Relaxed crystal structures

LaNdSe3 (Pnma), relaxed in r2SCAN+rVV10:
{"group": "Pnma", "cell": {"a": 7.862, "b": 4.259, "c": 16.351}, "sites": [["La", "4c", 0.1394, 0.25, 0.2027], ["Nd", "4c", 0.2673, 0.25, 0.9561], ["Se", "4c", 0.0078, 0.25, 0.3922], ["Se", "4c", 0.1506, 0.25, 0.7812], ["Se", "4c", 0.3751, 0.25, 0.5651]]}

Dy2S3 (Pnma), relaxed in r2SCAN+rVV10:
{"group": "Pnma", "cell": {"a": 10.593, "b": 3.85, "c": 10.419}, "sites": [["Dy", "4c", 0.0105, 0.25, 0.1868], ["Dy", "4c", 0.1923, 0.25, 0.5037], ["S", "4c", 0.1192, 0.25, 0.9444], ["S", "4c", 0.2725, 0.25, 0.1965], ["S", "4c", 0.4539, 0.25, 0.8734]]}

Nd2S3 (Pnma), relaxed in r2SCAN+rVV10:
{"group": "Pnma", "cell": {"a": 7.481, "b": 4.045, "c": 15.621}, "sites": [["Nd", "4c", 0.1437, 0.25, 0.2041], ["Nd", "4c", 0.265, 0.25, 0.9559], ["S", "4c", 0.0088, 0.25, 0.3907], ["S", "4c", 0.1465, 0.25, 0.7809], ["S", "4c", 0.3737, 0.25, 0.5672]]}

Tb2Se3 (Pnma), relaxed in r2SCAN+rVV10:
{"group": "Pnma", "cell": {"a": 11.128, "b": 4.02, "c": 10.944}, "sites": [["Tb", "4c", 0.0128, 0.25, 0.1871], ["Tb", "4c", 0.1935, 0.25, 0.5021], ["Se", "4c", 0.1191, 0.25, 0.9438], ["Se", "4c", 0.2736, 0.25, 0.1965], ["Se", "4c", 0.4548, 0.25, 0.8742]]}
